Relaxed crystal structures

ZnN4H8Cl2 (C2/m), relaxed in r2SCAN+D4:
{"group": "C2/m", "cell": {"a": 8.868, "b": 7.923, "c": 4.119, "beta": 106.31}, "sites": [["Zn", "2a", 0, 0, 0], ["N", "8j", 0.0507, 0.1894, 0.3908], ["H", "8j", 0.0523, 0.3071, 0.291], ["H", "8j", 0.1604, 0.1637, 0.5435], ["Cl", "4i", 0.2901, 0, 0.0292]]}

NH2Cl (P21), relaxed in r2SCAN+D4:
{"group": "P2_1", "cell": {"a": 4.713, "b": 5.08, "c": 4.865, "beta": 93.69}, "sites": [["N", "2a", 0.9629, 0, 0.1424], ["H", "2a", 0.9761, 0.1804, 0.0448], ["H", "2a", 0.7879, 0.0048, 0.2548], ["Cl", "2a", 0.2475, 0.0118, 0.3912]]}

ZnCl2 (I-42d), relaxed in r2SCAN+D4:
{"group": "I-42d", "cell": {"a": 5.366, "c": 10.265}, "sites": [["Zn", "4a", 0, 0, 0], ["Cl", "8d", 0.2442, 0.25, 0.125]]}

HCl (P63/m), relaxed in r2SCAN+D4:
{"group": "P6_3/m", "cell": {"a": 6.42, "c": 6.627}, "sites": [["Cl", "6h", 0.6553, 0.6516, 0.25], ["H", "6h", 0.6194, 0.8326, 0.25]]}

HCl (P213), relaxed in r2SCAN+D4:
{"group": "P2_13", "cell": {"a": 5.354}, "sites": [["Cl", "4a", -0.0034, -0.0034, -0.0034], ["H", "4a", 0.1356, 0.1356, 0.1356]]}

HCl (P-6c2), relaxed in r2SCAN+D4:
{"group": "P-6c2", "cell": {"a": 6.429, "c": 6.669}, "sites": [["Cl", "6k", 0.6527, 0.6543, 0.25], ["H", "6k", 0.6122, 0.8322, 0.25]]}

HCl (R-3c), relaxed in r2SCAN+D4:
{"group": "R-3c", "cell": {"a": 6.444, "c": 19.693}, "sites": [["Cl", "18e", 0.3203, 0, 0.25], ["H", "18e", 0.5204, 0, 0.25]]}

HCl (P4/nmm), relaxed in r2SCAN+D4:
{"group": "P4/nmm", "origin": 2, "cell": {"a": 3.998, "c": 5.09}, "sites": [["Cl", "2c", 0.25, 0.25, 0.2417], ["H", "2c", 0.25, 0.25, -0.0108]]}

HCl (P63/m), relaxed in PBE+D3:
{"group": "P6_3/m", "cell": {"a": 6.461, "c": 6.786}, "sites": [["Cl", "6h", 0.6431, 0.653, 0.25], ["H", "6h", 0.5915, 0.8251, 0.25]]}
